Relaxed structures: amorphous Hf81Ti11La8 oxide

A learned potential made each cell by melting and quenching, and DFT then relaxed it at 0 K.

A cell of the glass, with its volume free (Hf27La2O65Ti4), relaxed in r2SCAN+rVV10:
98
Lattice="10.7512 0 0 0 10.7512 0 0 0 10.7512" pbc="T T T"
O 2.078 2.336 0.005
O 6.954 4.389 0.137
O 0.43 7.721 0.329
O 0.852 0.065 0.436
O 3.933 9.887 0.385
O 9.36 4.759 0.501
O 6.145 0.918 0.627
O 1.191 5.306 0.557
Hf 1.961 9.218 0.78
Hf 5.863 2.915 1.084
O 10.63 2.41 1.171
O 8.968 10.437 1.156
O 4.301 4.31 1.257
Hf 7.767 5.94 1.35
Hf 9.521 8.489 1.366
O 2.858 7.473 1.506
O 7.518 7.928 1.6
Hf 1.667 1.448 1.865
O 8.068 2.161 1.934
O 4.048 1.823 2.012
Ti 9.413 3.503 2.04
Hf 4.854 10.712 1.95
Hf 1.135 6.512 2.172
O 9.737 6.662 2.408
O 2.677 10.45 2.433
O 0.639 8.666 2.46
O 4.995 8.757 2.606
O 7.925 4.665 2.812
Ti 4.154 7.115 2.781
O 5.892 6.353 2.858
O 2.726 5.457 3.048
O 6.707 10.579 2.983
Hf 8.638 0.503 3.052
Hf 3.729 3.636 3.086
O 5.766 3.303 3.185
O 0.084 0.826 3.254
O 8.876 9.094 3.386
O 2.013 2.631 3.494
O 10.4 3.864 3.452
Hf 6.851 8.467 3.536
Hf 6.428 4.89 4.318
O 1.02 6.8 4.314
O 3.539 7.573 4.364
Hf 9.826 7.378 4.515
La 1.717 9.599 4.497
O 8.838 1.696 4.631
O 7.86 6.813 4.604
Hf 0.247 2.357 4.722
O 4.31 4.605 4.805
Hf 2.677 5.81 5.193
O 6.438 9.228 5.268
O 10.321 8.987 5.558
O 1.258 0.934 5.72
O 3.634 10.496 5.702
O 7.581 4.141 5.769
O 1.476 4.28 5.776
O 9.91 5.956 6.028
O 5.928 6.188 6.056
Hf 8.09 2.049 6.467
Hf 5.363 10.17 6.541
O 10.006 2.896 6.55
O 6.055 1.338 6.651
Hf 7.917 6.071 6.692
O 3.14 6.823 6.914
O 1.601 9.204 7.045
O 8.745 0.326 7.123
Hf 0.113 4.572 7.206
Hf 2.382 0.512 7.32
O 8.454 8.032 7.251
Hf 10.069 9.586 7.494
Ti 5.012 6.366 7.71
O 3.13 2.291 7.766
O 5.7 8.491 7.806
O 4.578 4.602 7.922
Hf 5.09 2.687 8.016
Ti 1.808 7.717 8.09
O 7.228 3.067 8.162
O 4.135 10.536 8.272
O 0.614 0.439 8.415
O 9.184 5.317 8.37
O 1.342 5.717 8.523
O 6.827 6.213 8.465
O 0.021 7.788 8.49
Hf 7.568 8.063 9.017
O 10.688 3.583 9.145
O 4.353 6.908 9.417
O 8.92 9.614 9.352
Hf 8.448 3.788 9.538
O 2.408 8.651 9.545
Hf 4.503 8.954 9.465
O 8.882 1.816 9.887
O 4.98 2.74 9.939
Hf 0.302 1.741 9.962
La 3.06 4.396 10.032
Hf 10.604 6.096 9.954
O 6.448 9.394 10.099
Hf 7.818 0.201 10.439
O 8.754 7.09 10.465

A cell of the glass, with its volume free (Hf27La4O66Ti3), relaxed in r2SCAN+rVV10:
100
Lattice="10.8191 0 0 0 10.8191 0 0 0 10.8191" pbc="T T T"
O 9.4 8.552 0.028
Hf 5.097 9.827 0.082
O 9.258 0.366 0.342
O 4.082 4.358 0.262
Hf 10.214 6.726 0.349
O 1.07 9.865 0.296
O 6.551 5.834 0.439
O 7.003 9.267 0.544
O 3.761 0.472 0.635
O 4.122 8.075 0.605
Hf 8.754 2.261 0.736
O 2.441 2.719 1.148
O 6.917 1.165 1.237
O 10.615 2.805 1.157
O 1.178 7.42 1.22
O 7.823 3.703 1.814
O 9.211 6.081 1.845
O 4.781 2.406 1.92
O 3.631 6.218 2.12
Hf 7.951 10.293 2.061
Hf 0.77 9.469 2.244
O 4.952 9.91 2.225
Hf 3.678 4.151 2.258
Hf 7.341 5.594 2.326
O 1.627 4.675 2.564
O 9.709 9.597 2.622
O 1.474 0.56 2.717
Hf 3.716 0.739 2.693
Hf 0.989 2.578 2.7
O 6.281 7.29 2.848
Hf 4.39 8.069 2.83
Hf 6.603 2.46 2.909
O 8.578 1.316 2.96
Ti 1.787 6.451 2.998
O 2.518 8.848 3.131
O 5.641 4.401 3.204
O 0.386 7.513 3.615
O 2.92 2.616 3.73
O 7.147 9.814 3.909
O 5.459 1.183 3.983
O 10.522 2.826 4.333
O 8.099 6.043 4.257
O 2.863 6.634 4.491
O 3.425 0.154 4.726
O 7.474 2.933 4.732
Hf 7.047 7.85 4.696
O 4.929 8.656 4.709
Hf 8.958 1.582 4.918
O 0.758 5.099 4.938
Hf 10.007 6.556 4.943
O 9.018 8.266 5.241
Hf 5.646 10.546 5.413
O 10.219 0.094 5.627
Hf 3.148 2.022 5.695
La 2.385 8.986 5.664
La 6.049 4.389 5.824
O 3.616 4.056 6.017
O 6.103 6.613 6.03
Ti 10.746 3.807 6.135
O 7.615 0.511 6.203
Hf 2.352 5.636 6.24
O 1.335 2.503 6.404
O 0.619 7.196 6.478
O 6.802 8.99 6.514
O 9.54 5.252 6.56
O 4.848 1.417 6.732
O 9.685 2.353 6.819
Hf 8.882 9.606 6.753
O 2.172 0.358 6.971
O 3.38 7.186 7.001
O 4.424 9.675 6.984
Ti 0.328 0.937 7.173
Hf 5.246 7.775 7.419
O 1.008 4.742 7.552
O 7.19 3.843 7.682
O 10.705 9.966 7.765
O 8.924 7.841 7.857
Hf 10.445 6.398 8.134
Hf 3.761 0.337 8.274
La 7.328 1.635 8.372
O 5.642 5.944 8.744
O 8.34 10.126 8.802
O 0.178 1.249 9.02
O 3.158 2.137 9.124
O 0.468 7.909 9.332
O 5.805 8.443 9.289
O 3.314 9.588 9.425
O 5.41 0.579 9.492
Hf 7.254 4.704 9.472
O 2.918 6.481 9.616
Hf 7.822 8.284 9.615
O 8.657 6.282 9.675
O 8.729 3.196 9.819
Hf 10.36 10.164 9.801
La 1.145 3.291 9.934
O 0.166 5.368 9.934
O 6.147 3.106 10.01
Hf 2.203 8.172 10.291
Hf 4.642 6.209 10.528
Hf 4.456 2.273 10.677

A cell of the glass, with its volume free (Hf28La2O67Ti4), relaxed in r2SCAN+rVV10:
101
Lattice="10.8337 0 0 0 10.8337 0 0 0 10.8337" pbc="T T T"
Hf 6.617 5.827 0.058
O 1.722 0.418 0.268
O 0.083 4.683 0.589
Hf 5.377 9.55 0.598
O 7.499 8.755 0.688
O 9.102 1.135 0.782
O 3.607 3.739 0.795
O 6.241 3.915 0.793
O 2.339 6.137 0.776
O 6.667 0.264 1.148
O 1.283 2.627 1.224
O 10.237 7.309 1.419
O 3.759 8.226 1.367
Hf 3.203 1.78 1.476
Hf 7.336 2.194 1.533
Hf 2.253 9.635 1.518
Hf 0.104 1.044 1.559
Hf 1.779 4.539 1.725
O 5.213 6.093 1.718
O 7.667 6.268 1.713
O 4.018 10.708 1.752
Hf 9.414 5.268 1.863
O 0.17 9.837 1.855
O 5.222 2.168 2.175
Hf 4.846 4.227 2.487
O 8.643 3.528 2.551
O 5.742 8.935 2.588
Hf 7.555 8.001 2.672
O 1.91 0.622 2.83
Hf 4.312 7.377 3.092
O 2.965 3.248 3.21
O 0.326 4.88 3.215
Hf 10.592 8.414 3.313
O 2.125 8.536 3.265
O 10.413 1.637 3.426
O 7.563 1.474 3.501
O 3.375 5.592 3.497
O 8.821 9.258 3.459
O 9.253 6.699 3.611
La 5.613 0.253 3.704
O 5.946 3.955 4.114
O 6.305 7.149 4.17
Hf 8.899 2.574 4.496
Hf 1.006 0.813 4.652
Ti 10.303 5.68 4.824
O 0.671 7.194 4.761
Hf 2.581 4.339 5.004
O 4.128 8.267 4.954
O 0.297 9.757 4.978
O 8.88 4.528 5.26
Hf 2.142 8.518 5.422
O 2.665 10.602 5.442
O 4.895 1.63 5.546
O 6.369 9.79 5.468
O 2.01 2.303 5.672
Ti 5.934 8.154 5.674
O 0.803 4.678 5.841
O 10.347 1.631 6.018
Hf 5.928 3.343 5.982
O 7.698 2.317 6.193
O 2.77 6.262 6.172
O 3.979 4.055 6.409
Ti 3.497 1.065 6.552
O 9.939 6.487 6.648
O 6.224 5.327 6.661
O 7.533 7.95 6.93
Hf 8.086 5.911 7.188
O 1.219 8.298 7.235
La 10.095 9.752 7.345
Hf 1.048 6.205 7.422
O 4.984 7.664 7.424
Hf 0.761 2.369 7.554
Hf 4.324 5.729 7.558
O 3.96 10.647 7.717
O 2.742 2.058 8.092
O 5.936 2.735 8.058
O 0.922 0.348 8.161
O 8.51 4.274 8.212
Hf 7.996 2.212 8.265
O 0.893 4.296 8.321
O 8.486 0.274 8.482
O 2.745 6.34 8.716
Hf 6.433 8.255 8.658
O 10.041 2.467 8.959
O 7.504 6.616 9.1
Hf 2.735 0.274 9.268
O 10.631 6.49 9.255
O 5.1 4.99 9.389
Hf 10.099 4.427 9.607
O 6.35 10.007 9.582
O 9.609 9.174 9.815
Hf 5.251 3.019 9.95
O 7.142 2.083 10.167
O 3.634 9.504 10.172
O 5.356 7.533 10.27
O 4.031 1.48 10.359
Hf 3.209 7.348 10.384
Ti 10.605 7.821 10.544
Hf 8.126 10.511 10.496
O 1.458 8.461 10.658
O 8.516 4.856 10.816

A cell of the glass, with its volume free (Hf27La2O65Ti4), relaxed in r2SCAN+rVV10:
98
Lattice="10.7569 0 0 0 10.7569 0 0 0 10.7569" pbc="T T T"
O 1.877 0.708 0.036
O 8.256 6.449 0.113
O 0.471 6.878 0.099
O 4.605 0.434 0.242
O 8.098 1.009 0.182
O 5.457 8.217 0.628
O 3.253 6.401 0.682
Hf 6.121 1.496 0.803
O 10.512 3.017 0.97
O 2.341 3.249 1.099
Hf 1.969 7.967 1.088
O 7.445 3.687 1.182
Hf 3.887 4.628 1.391
Hf 9.706 7.091 1.541
Hf 3.185 1.067 1.656
O 0.179 8.807 1.678
Hf 8.886 2.263 1.79
O 4.784 2.606 1.896
O 5.631 5.632 1.938
O 2.53 9.813 1.96
O 9.634 0.413 2.236
Hf 6.388 7.578 2.186
O 8.137 8.589 2.153
O 0.292 5.476 2.352
O 6.903 0.547 2.514
Hf 0.978 3.523 2.731
O 8.335 6.051 2.746
O 1.458 1.457 2.755
Hf 0.647 10.363 2.944
O 2.818 4.851 3.132
O 2.439 7.629 3.144
Hf 6.911 4.679 3.173
O 4.107 0.213 3.343
Hf 8.324 10.198 3.4
O 7.44 2.781 3.476
O 9.938 2.864 3.484
O 5.353 8.654 3.516
O 10.235 7.565 3.676
Ti 3.431 9.249 3.748
Hf 1.102 6.331 4.028
O 6.607 6.616 4.315
O 3.369 2.505 4.58
O 5.317 4.307 4.65
O 1.867 9.937 4.562
O 10.175 10.34 4.587
La 5.485 1.537 4.65
O 1.174 4.139 4.717
Hf 8.754 6.82 4.826
Ti 3.31 4.175 4.899
O 8.141 4.8 5.003
O 7.988 8.829 5.035
O 8.017 0.848 5.082
Hf 8.726 2.787 5.1
Hf 5.776 8.162 5.511
O 3.776 8.6 5.508
O 2.366 6.118 5.585
O 10.449 6.046 5.658
O 6.002 10.113 6.149
Hf 6.443 5.192 6.243
O 7.022 3.029 6.256
O 4.912 6.475 6.348
Hf 0.783 10.215 6.307
O 10.062 3.203 6.565
Hf 7.95 10.25 6.601
O 7.477 6.953 6.727
O 2.845 3.983 6.809
Hf 0.876 4.746 6.755
Hf 3.095 7.277 7.085
O 1.775 0.745 7.283
O 1.542 8.718 7.385
O 9.838 10.086 7.447
O 4.936 1.838 7.57
O 8.107 1.263 7.931
Ti 6.542 2.414 7.999
O 5.964 4.327 8.038
O 1.388 6.268 7.962
O 9.633 6.794 8.283
O 4.358 8.514 8.277
Ti 9.665 2.883 8.352
Hf 3.993 3.951 8.478
O 7.501 9.501 8.533
O 3.668 5.933 8.595
O 0.451 3.796 8.724
La 3.327 0.014 8.814
O 8.338 3.918 8.955
Hf 8.04 7.557 9.024
Hf 0.474 7.7 9.003
O 6.313 6.531 9.332
O 10.34 1.445 9.362
O 2.95 2.585 9.357
Hf 8.966 10.68 9.465
O 6.259 2.57 9.837
Hf 4.469 7.3 9.871
O 9.585 8.843 9.949
O 2.431 8.521 9.986
Hf 6.904 4.705 10.191
Hf 1.184 2.48 10.267
O 4.849 4.546 10.384

A cell of the glass, with its volume free (Hf27La2O65Ti4), relaxed in r2SCAN+rVV10:
98
Lattice="10.6646 0 0 0 10.6646 0 0 0 10.6646" pbc="T T T"
O 6.222 7.439 0.136
O 9.074 8.808 0.162
La 4.896 3.755 0.305
Hf 2.493 9.886 0.495
Hf 8.394 3.049 0.613
O 10.128 4.081 0.596
O 3.627 1.641 0.731
Hf 5.558 0.609 0.855
O 9.293 1.183 0.949
Hf 10.653 7.768 0.933
O 4.477 9.544 0.907
O 4.285 6.328 1.123
O 1.795 5.008 1.246
O 6.927 2.09 1.801
O 1.846 8.081 1.752
Hf 5.788 8.135 1.974
O 0.039 9.903 1.975
O 10.056 6.31 2.201
O 1.002 2.368 2.544
O 4.027 3.948 2.467
Hf 0.177 4.383 2.542
O 2.606 10.59 2.534
Hf 3.033 2.21 2.638
O 6.313 10.057 2.568
Hf 3.111 5.833 2.718
O 7.451 7.495 2.727
Hf 10.165 1.031 2.848
O 4.884 1.306 2.778
O 9.208 3.128 2.891
O 4.283 8.229 3.312
Ti 6.778 1.242 3.554
Hf 1.34 9.106 3.572
O 1.852 4.518 3.767
Hf 4.306 10.251 3.762
O 8.478 0.76 3.947
Hf 8.854 6.837 3.892
O 10.267 8.32 4.146
O 7.532 5.169 4.249
O 4.635 5.95 4.183
O 2.015 7.043 4.219
O 0.6 0.284 4.484
O 10.074 5.117 4.518
O 3.264 1.574 4.641
O 6.643 2.831 4.716
Hf 8.645 3.559 4.931
O 2.835 9.496 4.949
O 5.756 0.405 4.967
Ti 5.791 4.796 4.962
Hf 3.691 7.643 5.39
O 10.296 2.517 5.553
Hf 1.194 5.55 5.579
O 8.299 7.668 5.621
Hf 1.561 1.845 5.761
O 5.434 8.403 5.793
O 4.509 3.779 5.888
La 9.423 9.802 6.09
Hf 5.058 1.832 6.264
O 3.122 5.982 6.404
O 1.704 3.816 6.486
O 6.294 5.549 6.548
O 8.24 1.186 6.877
Hf 6.833 7.54 6.873
O 8.638 4.016 6.951
O 0.529 6.38 7.185
O 2.983 8.523 7.237
O 3.252 2.03 7.29
O 0.808 1.117 7.45
O 0.208 9.031 7.495
O 5.319 0.183 7.617
O 6.186 2.741 7.639
Hf 3.446 4.373 7.576
Hf 9.704 2.334 7.692
O 7.681 9.219 7.801
Ti 4.144 9.471 8.241
Hf 7.161 4.492 8.409
Hf 1.294 7.778 8.438
O 5.418 8.092 8.52
Hf 7.077 0.89 8.578
O 7.654 6.536 8.569
O 5.078 5.071 8.842
O 9.314 0.47 9.045
Hf 2.059 1.712 9.027
O 0.436 3.15 8.989
O 2.613 5.896 8.998
O 8.325 2.756 9.196
O 3.221 0.042 9.296
O 2.881 3.506 9.489
Hf 7.546 8.363 9.639
O 3.114 8.32 9.739
Hf 4.419 6.827 9.821
O 5.969 1.886 10.032
Hf 1.111 4.755 10.037
O 0.254 6.596 9.988
O 0.811 9.101 10.157
O 6.757 10.185 10.159
O 7.123 4.444 10.545
Ti 10.111 10.565 10.506
O 1.127 0.823 10.604
